Relaxed structures: Fm-3m Ar(111) on P42/mnm SnO2(100)

5 cells of Ar(111) on 4 of SnO2(100), with [1-21] along [001]; the film is strained by +3.9% and +1.1% in the plane and −2.0% along its normal. The learned potential PET-MAD placed the film on the substrate, for up to three pairs of terminations. DFT then relaxed up to 6 Å on each side of the interface, with the rest of the substrate held and the rest of the film rigid, and the same atoms of each slab alone.

The interface (Ar35O64Sn32), relaxed in r2SCAN+rVV10:
131
Lattice="-6.4097 0 0 -3.2048 -9.5039 0 0 0 53.76" pbc="T T F"
O -6.411 -7.779 7.037
O -3.206 -7.779 7.037
O -6.411 -3.027 7.037
O -3.206 -3.027 7.037
Sn -8.013 -7.183 8.072
Sn -4.808 -7.183 8.072
Sn -4.808 -2.431 8.072
Sn -1.603 -2.431 8.072
O -6.41 -6.079 8.931
O -3.205 -6.079 8.931
O -6.41 -1.327 8.931
O -3.205 -1.327 8.931
O -8.013 -8.531 9.589
O -4.809 -8.531 9.589
O -4.809 -3.779 9.589
O -1.604 -3.779 9.589
Sn -6.411 -9.499 10.473
Sn -3.206 -9.499 10.473
Sn -6.411 -4.747 10.473
Sn -3.206 -4.747 10.473
O -8.013 -5.681 11.381
O -4.809 -5.681 11.381
O -4.809 -0.93 11.381
O -1.604 -0.93 11.381
O -6.41 -8.053 11.933
O -3.205 -8.053 11.933
O -6.41 -3.301 11.933
O -3.205 -3.301 11.933
Sn -8.012 -7.128 12.845
Sn -4.807 -7.128 12.845
Sn -4.807 -2.376 12.845
Sn -1.602 -2.376 12.845
O -6.41 -6.204 13.769
O -3.205 -6.204 13.769
O -6.41 -1.452 13.769
O -3.205 -1.452 13.769
O -8.012 -8.58 14.298
O -4.807 -8.58 14.298
O -4.807 -3.828 14.298
O -1.602 -3.828 14.298
Sn -6.41 -4.752 15.221
Sn -3.205 -4.752 15.221
Sn -3.205 0 15.221
Sn 0 0 15.221
O -8.012 -5.676 16.145
O -4.807 -5.676 16.145
O -4.807 -0.923 16.145
O -1.602 -0.923 16.145
O -6.41 -8.052 16.674
O -3.205 -8.052 16.674
O -6.41 -3.3 16.674
O -3.205 -3.3 16.674
Sn -8.012 -7.128 17.597
Sn -4.807 -7.128 17.597
Sn -4.807 -2.376 17.597
Sn -1.602 -2.376 17.597
O -6.41 -6.204 18.521
O -3.205 -6.204 18.521
O -6.41 -1.452 18.521
O -3.205 -1.452 18.521
O -8.012 -8.58 19.05
O -4.807 -8.58 19.05
O -4.807 -3.828 19.05
O -1.602 -3.828 19.05
Sn -6.41 -4.752 19.973
Sn -3.205 -4.752 19.973
Sn -3.205 0 19.973
Sn 0 0 19.973
O -8.012 -5.68 20.887
O -4.807 -5.679 20.887
O -4.807 -0.927 20.887
O -1.603 -0.928 20.887
O -6.409 -8.06 21.435
O -3.205 -8.061 21.436
O -6.41 -3.309 21.437
O -3.205 -3.308 21.436
Sn -8.011 -7.126 22.345
Sn -4.807 -7.125 22.346
Sn -4.808 -2.373 22.346
Sn -1.602 -2.373 22.347
O -6.41 -6.153 23.231
O -3.204 -6.151 23.228
O -6.41 -1.4 23.231
O -3.205 -1.401 23.234
O -8.012 -8.452 23.892
O -4.807 -8.452 23.893
O -4.808 -3.7 23.894
O -1.601 -3.698 23.895
Sn -3.205 -4.812 24.747
Sn -6.41 -4.813 24.751
Sn -6.409 -0.06 24.751
Sn -3.205 -0.058 24.751
O -8.014 -5.428 25.774
O -4.805 -5.429 25.774
O -4.806 -0.67 25.779
O -1.603 -0.669 25.779
Ar -6.439 -3.156 28.173
Ar -6.419 -7.136 28.265
Ar -3.223 -8.864 28.616
Ar -3.209 -5.108 28.748
Ar -3.239 -1.354 28.715
Ar -5.629 -5.094 31.527
Ar -5.581 -8.85 31.622
Ar -5.606 -1.332 31.617
Ar -2.374 -7.02 31.684
Ar -2.37 -3.203 31.715
Ar -3.423 -8.902 34.618
Ar -6.628 -7.001 34.618
Ar -3.423 -5.1 34.618
Ar -6.628 -3.199 34.618
Ar -3.423 -1.298 34.618
Ar -5.559 -8.902 37.547
Ar -8.764 -7.001 37.547
Ar -5.559 -5.1 37.547
Ar -2.355 -3.199 37.547
Ar -5.559 -1.298 37.547
Ar -7.696 -8.902 40.476
Ar -4.491 -7.001 40.476
Ar -7.696 -5.1 40.476
Ar -4.491 -3.199 40.476
Ar -1.286 -1.298 40.476
Ar -3.473 -8.905 43.561
Ar -6.678 -7.004 43.561
Ar -3.473 -5.103 43.561
Ar -6.678 -3.203 43.561
Ar -3.473 -1.302 43.561
Ar -5.609 -8.902 46.596
Ar -2.405 -7.001 46.596
Ar -5.609 -5.1 46.596
Ar -2.405 -3.2 46.596
Ar -5.609 -1.299 46.596

The strained slab of Fm-3m Ar(111) alone (Ar35), relaxed in r2SCAN+rVV10:
35
Lattice="-6.4097 0 0 -3.2048 -9.5039 0 0 0 32" pbc="T T F"
Ar -3.519 -8.924 6.984
Ar -6.725 -7.015 6.98
Ar -3.52 -5.117 6.984
Ar -6.731 -3.218 6.981
Ar -3.527 -1.312 6.982
Ar -5.64 -8.908 10.006
Ar -2.434 -7.011 10.009
Ar -5.639 -5.106 10.005
Ar -2.438 -3.207 10.006
Ar -5.641 -1.306 10.011
Ar -3.434 -8.908 13.041
Ar -6.639 -7.007 13.041
Ar -3.434 -5.106 13.041
Ar -6.639 -3.206 13.041
Ar -3.434 -1.305 13.041
Ar -5.571 -8.908 15.97
Ar -2.366 -7.007 15.97
Ar -5.571 -5.106 15.97
Ar -2.366 -3.206 15.97
Ar -5.571 -1.305 15.97
Ar -7.707 -8.908 18.899
Ar -4.502 -7.007 18.899
Ar -7.707 -5.106 18.899
Ar -4.502 -3.206 18.899
Ar -1.298 -1.305 18.899
Ar -3.484 -8.911 21.985
Ar -6.689 -7.011 21.985
Ar -3.484 -5.11 21.985
Ar -6.689 -3.209 21.985
Ar -3.484 -1.308 21.985
Ar -5.621 -8.908 25.02
Ar -2.416 -7.008 25.02
Ar -5.621 -5.107 25.02
Ar -2.416 -3.206 25.02
Ar -5.621 -1.305 25.02
